Relaxed surfaces of MgCd3O4 (P-43m)

Miller indices refer to the conventional cell with roughly a = 5.0 Å. A slab's termination, or an adsorbate's site, needn't be the most stable one. Unless it was free, the lattice is the bulk crystal's, which may come from another functional.

A (110) slab (18 Cd, 6 Mg and 24 O atoms), relaxed in r2SCAN:
48
Lattice="6.9831 0 0 0 9.8756 0 0 0 24.8546" pbc="T T F"
Cd 3.343 1.614 7.197
O 3.343 3.604 7.256
O 3.343 9.329 7.335
Cd 3.343 7.322 7.66
Mg 3.343 4.672 8.804
O 1.85 6.074 8.759
O 4.836 6.074 8.759
Cd 6.835 5.293 8.861
O 1.777 1.104 9.088
O 4.91 1.104 9.088
Cd 6.835 0.326 9.151
Mg 3.343 9.836 9.236
Cd 1.574 2.589 10.64
Cd 5.112 2.589 10.64
O 3.343 3.851 10.589
O 6.835 3.982 10.645
Cd 1.558 7.298 10.633
Cd 5.128 7.298 10.633
O 3.343 8.534 10.649
O 6.835 8.671 10.792
Cd 3.343 0.064 12.374
O 1.443 1.157 12.352
O 5.244 1.157 12.352
Mg 6.835 4.928 12.405
Cd 3.343 5.002 12.428
Mg 6.835 9.866 12.397
O 1.443 6.095 12.45
O 5.244 6.095 12.45
O 6.835 3.733 14.01
Cd 1.558 2.361 14.17
Cd 5.128 2.361 14.17
O 3.343 3.597 14.154
Cd 1.574 7.526 14.162
Cd 5.112 7.526 14.162
O 3.343 8.789 14.213
O 6.835 8.92 14.158
Mg 3.343 4.898 15.566
Cd 6.835 5.264 15.652
O 1.777 6.042 15.715
O 4.91 6.042 15.715
Cd 6.835 0.355 15.942
O 1.85 1.136 16.044
O 4.836 1.136 16.044
Mg 3.343 9.61 15.999
Cd 3.343 2.384 17.143
O 3.343 4.392 17.468
O 3.343 8.542 17.546
Cd 3.343 6.552 17.605

A (110) slab with CO added as an adsorbate (1 C, 18 Cd, 6 Mg and 25 O atoms), relaxed in r2SCAN with the first 28 atoms held:
50
Lattice="6.9831 0 0 0 9.8756 0 0 0 24.8546" pbc="T T F"
Cd 3.343 1.614 5.947
O 3.343 3.604 6.006
O 3.343 9.329 6.085
Cd 3.343 7.322 6.41
O 1.85 6.074 7.509
O 4.836 6.074 7.509
Mg 3.343 4.672 7.554
Cd 6.835 5.293 7.611
O 1.777 1.104 7.838
O 4.91 1.104 7.838
Cd 6.835 0.326 7.901
Mg 3.343 9.836 7.986
O 3.343 3.851 9.339
Cd 1.574 2.589 9.39
Cd 5.112 2.589 9.39
O 6.835 3.982 9.395
Cd 1.558 7.298 9.383
Cd 5.128 7.298 9.383
O 3.343 8.534 9.399
O 6.835 8.671 9.542
Cd 3.343 0.064 11.124
O 1.443 1.157 11.102
O 5.244 1.157 11.102
Mg 6.835 9.866 11.147
Mg 6.835 4.928 11.155
Cd 3.343 5.002 11.178
O 1.443 6.095 11.2
O 5.244 6.095 11.2
Cd 5.13 2.587 12.809
O 6.793 8.743 12.801
Cd 1.521 2.498 12.879
O 3.294 3.748 12.947
O 6.847 3.934 12.857
Cd 1.556 7.447 12.911
Cd 5.163 7.284 13.021
O 3.421 8.631 12.972
Mg 3.469 0.094 14.38
Cd 6.748 0.362 14.427
O 1.751 1.016 14.478
O 4.929 1.307 14.517
Mg 3.219 4.769 14.569
O 1.819 6.168 14.685
O 4.82 5.95 14.821
Cd 6.813 4.953 14.95
Cd 3.248 7.36 15.754
O 2.392 3.605 16.007
C 1.121 3.564 16.226
O 3.417 9.325 16.278
Cd 2.362 1.224 16.653
O 0.662 2.622 16.923

A (110) slab with CO added as an adsorbate (1 C, 18 Cd, 6 Mg and 25 O atoms), relaxed in r2SCAN with the first 28 atoms held:
50
Lattice="6.9831 0 0 0 9.8756 0 0 0 24.8546" pbc="T T F"
Cd 3.343 1.614 5.947
O 3.343 3.604 6.006
O 3.343 9.329 6.085
Cd 3.343 7.322 6.41
O 1.85 6.074 7.509
O 4.836 6.074 7.509
Mg 3.343 4.672 7.554
Cd 6.835 5.293 7.611
O 1.777 1.104 7.838
O 4.91 1.104 7.838
Cd 6.835 0.326 7.901
Mg 3.343 9.836 7.986
O 3.343 3.851 9.339
Cd 1.574 2.589 9.39
Cd 5.112 2.589 9.39
O 6.835 3.982 9.395
Cd 1.558 7.298 9.383
Cd 5.128 7.298 9.383
O 3.343 8.534 9.399
O 6.835 8.671 9.542
Cd 3.343 0.064 11.124
O 1.443 1.157 11.102
O 5.244 1.157 11.102
Mg 6.835 9.866 11.147
Mg 6.835 4.928 11.155
Cd 3.343 5.002 11.178
O 1.443 6.095 11.2
O 5.244 6.095 11.2
O 6.77 3.67 12.701
Cd 1.622 2.497 12.84
Cd 5.132 7.578 12.859
O 3.296 8.731 12.924
O 6.832 8.941 12.883
Cd 5.141 2.191 13.031
O 3.49 3.659 13.021
Cd 1.497 7.495 12.956
Cd 6.725 5.134 14.31
Mg 3.474 5.071 14.357
O 1.716 5.851 14.383
O 4.982 6.223 14.53
Mg 3.059 9.649 14.605
O 1.817 1.349 14.679
Cd 6.959 0.042 14.912
O 4.807 0.881 14.907
O 1.684 8.674 15.651
Cd 3.331 2.259 15.899
O 3.486 4.38 16.258
Cd 1.962 6.818 16.442
C 2.458 4.738 17.021
O 1.82 3.901 17.631

A (110) slab with CO added as an adsorbate (1 C, 18 Cd, 6 Mg and 25 O atoms), relaxed in r2SCAN with the first 28 atoms held:
50
Lattice="6.9831 0 0 0 9.8756 0 0 0 24.8546" pbc="T T F"
Cd 3.343 1.614 5.947
O 3.343 3.604 6.006
O 3.343 9.329 6.085
Cd 3.343 7.322 6.41
O 1.85 6.074 7.509
O 4.836 6.074 7.509
Mg 3.343 4.672 7.554
Cd 6.835 5.293 7.611
O 1.777 1.104 7.838
O 4.91 1.104 7.838
Cd 6.835 0.326 7.901
Mg 3.343 9.836 7.986
O 3.343 3.851 9.339
Cd 1.574 2.589 9.39
Cd 5.112 2.589 9.39
O 6.835 3.982 9.395
Cd 1.558 7.298 9.383
Cd 5.128 7.298 9.383
O 3.343 8.534 9.399
O 6.835 8.671 9.542
Cd 3.343 0.064 11.124
O 1.443 1.157 11.102
O 5.244 1.157 11.102
Mg 6.835 9.866 11.147
Mg 6.835 4.928 11.155
Cd 3.343 5.002 11.178
O 1.443 6.095 11.2
O 5.244 6.095 11.2
O 6.856 3.737 12.736
Cd 1.551 2.339 12.948
Cd 5.101 2.453 12.863
Cd 1.545 7.524 12.898
Cd 5.16 7.505 12.906
O 3.361 8.733 12.94
O 6.834 8.926 12.896
O 3.285 3.68 13.011
Mg 3.25 5.016 14.446
Cd 6.849 5.232 14.371
O 4.919 6.024 14.48
O 1.707 6.127 14.512
Mg 3.417 9.743 14.565
O 4.88 1.203 14.663
Cd 6.832 0.175 14.85
O 1.868 1.086 14.809
Cd 3.432 2.363 15.815
O 3.927 8.806 16.232
O 3.457 4.328 16.313
O 6.156 8.551 16.415
C 4.973 8.178 16.564
Cd 4.437 6.089 16.787

A (110) slab (18 Cd, 6 Mg and 24 O atoms), relaxed in r2SCAN with the first 28 atoms held:
48
Lattice="6.9831 0 0 0 9.8756 0 0 0 24.8546" pbc="T T F"
Cd 3.343 1.614 5.947
O 3.343 3.604 6.006
O 3.343 9.329 6.085
Cd 3.343 7.322 6.41
O 1.85 6.074 7.509
O 4.836 6.074 7.509
Mg 3.343 4.672 7.554
Cd 6.835 5.293 7.611
O 1.777 1.104 7.838
O 4.91 1.104 7.838
Cd 6.835 0.326 7.901
Mg 3.343 9.836 7.986
O 3.343 3.851 9.339
Cd 1.574 2.589 9.39
Cd 5.112 2.589 9.39
O 6.835 3.982 9.395
Cd 1.558 7.298 9.383
Cd 5.128 7.298 9.383
O 3.343 8.534 9.399
O 6.835 8.671 9.542
Cd 3.343 0.064 11.124
O 1.443 1.157 11.102
O 5.244 1.157 11.102
Mg 6.835 9.866 11.147
Mg 6.835 4.928 11.155
Cd 3.343 5.002 11.178
O 1.443 6.095 11.2
O 5.244 6.095 11.2
O 6.713 3.682 12.715
Cd 5.087 7.605 12.838
Cd 1.524 2.441 12.89
O 3.424 3.561 12.925
Cd 1.528 7.528 12.94
O 6.814 8.946 12.911
Cd 5.133 2.157 13.041
O 3.291 8.812 12.963
Mg 3.254 4.924 14.27
Cd 6.496 5.212 14.278
O 1.518 5.817 14.267
O 4.682 6.227 14.462
Mg 3.15 9.69 14.698
O 1.855 1.344 14.761
Cd 0.099 9.87 14.938
O 4.856 0.958 14.965
O 1.886 8.56 15.72
Cd 3.422 2.5 15.813
O 3.141 4.51 16.203
Cd 2.456 6.601 16.154

A (110) slab with OH added as an adsorbate (18 Cd, 1 H, 6 Mg and 25 O atoms, net moment 1 μB), relaxed in r2SCAN with the first 28 atoms held:
50
Lattice="6.9831 0 0 0 9.8756 0 0 0 24.8546" pbc="T T F"
Cd 3.343 1.614 5.947
O 3.343 3.604 6.006
O 3.343 9.329 6.085
Cd 3.343 7.322 6.41
O 1.85 6.074 7.509
O 4.836 6.074 7.509
Mg 3.343 4.672 7.554
Cd 6.835 5.293 7.611
O 1.777 1.104 7.838
O 4.91 1.104 7.838
Cd 6.835 0.326 7.901
Mg 3.343 9.836 7.986
O 3.343 3.851 9.339
Cd 1.574 2.589 9.39
Cd 5.112 2.589 9.39
O 6.835 3.982 9.395
Cd 1.558 7.298 9.383
Cd 5.128 7.298 9.383
O 3.343 8.534 9.399
O 6.835 8.671 9.542
Cd 3.343 0.064 11.124
O 1.443 1.157 11.102
O 5.244 1.157 11.102
Mg 6.835 9.866 11.147
Mg 6.835 4.928 11.155
Cd 3.343 5.002 11.178
O 1.443 6.095 11.2
O 5.244 6.095 11.2
O 6.98 3.672 12.652
Cd 5.167 2.486 12.825
O 6.832 8.823 12.811
O 3.278 3.602 12.923
Cd 5.105 7.507 12.929
Cd 1.622 7.577 12.925
O 3.41 8.859 12.999
Cd 1.582 2.161 13.078
O 5.28 5.726 14.247
Mg 3.468 4.851 14.377
Cd 0.371 4.971 14.416
O 2.113 6.199 14.512
Mg 3.479 0.02 14.717
O 4.911 1.434 14.739
O 1.633 0.821 14.806
Cd 6.634 9.812 14.841
H 0.879 2.557 15.742
O 4.836 8.729 15.656
O 0.408 3.377 15.989
Cd 5.28 3.046 16.062
Cd 4.453 6.793 16.08
O 4.046 4.741 16.313

A (110) slab with OH added as an adsorbate (18 Cd, 1 H, 6 Mg and 25 O atoms, net moment 1 μB), relaxed in r2SCAN with the first 28 atoms held:
50
Lattice="6.9831 0 0 0 9.8756 0 0 0 24.8546" pbc="T T F"
Cd 3.343 1.614 5.947
O 3.343 3.604 6.006
O 3.343 9.329 6.085
Cd 3.343 7.322 6.41
O 1.85 6.074 7.509
O 4.836 6.074 7.509
Mg 3.343 4.672 7.554
Cd 6.835 5.293 7.611
O 1.777 1.104 7.838
O 4.91 1.104 7.838
Cd 6.835 0.326 7.901
Mg 3.343 9.836 7.986
O 3.343 3.851 9.339
Cd 1.574 2.589 9.39
Cd 5.112 2.589 9.39
O 6.835 3.982 9.395
Cd 1.558 7.298 9.383
Cd 5.128 7.298 9.383
O 3.343 8.534 9.399
O 6.835 8.671 9.542
Cd 3.343 0.064 11.124
O 1.443 1.157 11.102
O 5.244 1.157 11.102
Mg 6.835 9.866 11.147
Mg 6.835 4.928 11.155
Cd 3.343 5.002 11.178
O 1.443 6.095 11.2
O 5.244 6.095 11.2
O 6.912 3.663 12.691
Cd 5.016 7.561 12.846
O 6.749 8.89 12.847
Cd 5.173 2.333 12.927
O 3.378 3.632 12.937
Cd 1.53 7.61 12.916
Cd 1.63 2.289 12.982
O 3.305 8.875 13.015
Cd 6.929 5.191 14.263
O 4.987 5.937 14.28
Mg 3.295 4.952 14.363
O 1.779 6.118 14.506
O 4.964 1.162 14.79
O 2.319 1.536 14.932
Mg 3.256 9.587 14.904
Cd 6.418 9.357 15.088
H 1.496 7.798 15.508
O 1.474 8.772 15.489
Cd 4.033 2.636 15.925
O 4.595 8.564 15.985
O 3.611 4.579 16.328
Cd 4.264 6.591 16.329

A (110) slab (18 Cd, 6 Mg and 24 O atoms), relaxed in RPBE:
48
Lattice="7.151 0 0 0 10.1131 0 0 0 25.1066" pbc="T T F"
Cd 3.428 6.709 7.156
O 3.428 8.732 7.231
O 3.428 4.494 7.34
Cd 3.428 2.447 7.662
O 1.905 1.148 8.802
O 4.951 1.148 8.802
Mg 3.428 9.818 8.833
Cd 7.003 0.365 8.934
O 1.811 6.181 9.121
O 5.044 6.181 9.121
Cd 7.003 5.39 9.156
Mg 3.428 5.032 9.274
O 3.428 8.953 10.647
Cd 1.609 2.456 10.712
Cd 5.246 2.456 10.712
O 3.428 3.719 10.73
Cd 1.615 7.668 10.731
Cd 5.24 7.668 10.731
O 7.003 3.835 10.847
O 7.003 9.102 10.756
Cd 3.428 0.028 12.527
Mg 7.003 0.016 12.527
O 1.495 1.159 12.527
O 5.361 1.159 12.527
Mg 7.003 5.023 12.527
Cd 3.428 5.115 12.527
O 1.484 6.25 12.527
O 5.371 6.25 12.527
O 7.003 3.835 14.207
Cd 1.609 2.456 14.342
Cd 5.246 2.456 14.342
O 3.428 3.719 14.324
Cd 1.615 7.668 14.323
Cd 5.24 7.668 14.323
O 7.003 9.102 14.298
O 3.428 8.953 14.407
Mg 3.428 5.032 15.78
Cd 7.003 5.39 15.898
O 1.811 6.181 15.933
O 5.044 6.181 15.933
Cd 7.003 0.365 16.12
Mg 3.428 9.818 16.221
O 1.905 1.148 16.252
O 4.951 1.148 16.252
Cd 3.428 2.447 17.392
O 3.428 4.494 17.714
O 3.428 8.732 17.823
Cd 3.428 6.709 17.898

A (110) slab with H added as an adsorbate (18 Cd, 1 H, 6 Mg and 24 O atoms), relaxed in RPBE with the first 36 atoms held:
49
Lattice="7.151 0 0 0 10.1131 0 0 0 25.1066" pbc="T T F"
Cd 3.428 6.709 5.906
O 3.428 8.732 5.981
O 3.428 4.494 6.09
Cd 3.428 2.447 6.412
O 1.905 1.148 7.552
O 4.951 1.148 7.552
Mg 3.428 9.818 7.583
Cd 7.003 0.365 7.684
Cd 7.003 5.39 7.906
O 1.811 6.181 7.871
O 5.044 6.181 7.871
Mg 3.428 5.032 8.024
O 3.428 8.953 9.397
Cd 1.609 2.456 9.462
Cd 5.246 2.456 9.462
O 3.428 3.719 9.48
Cd 1.615 7.668 9.481
Cd 5.24 7.668 9.481
O 7.003 9.102 9.506
O 7.003 3.835 9.597
Cd 3.428 0.028 11.277
Mg 7.003 0.016 11.277
O 1.495 1.159 11.277
O 5.361 1.159 11.277
Mg 7.003 5.023 11.277
Cd 3.428 5.115 11.277
O 1.484 6.25 11.277
O 5.371 6.25 11.277
O 7.003 3.835 12.957
O 7.003 9.102 13.048
Cd 1.609 2.456 13.092
Cd 5.246 2.456 13.092
O 3.428 3.719 13.074
Cd 1.615 7.668 13.073
Cd 5.24 7.668 13.073
O 3.428 8.953 13.157
Mg 3.456 5.016 14.518
Cd 7.021 5.375 14.629
Cd 6.989 0.387 14.819
O 1.857 6.236 14.781
O 5.041 6.235 14.774
Mg 3.426 9.936 14.862
O 1.895 1.147 15.039
O 4.94 1.157 15.063
Cd 3.372 2.445 16.189
O 3.464 4.495 16.49
Cd 3.417 6.649 16.582
O 3.439 8.804 16.594
H 4.017 9.157 17.288
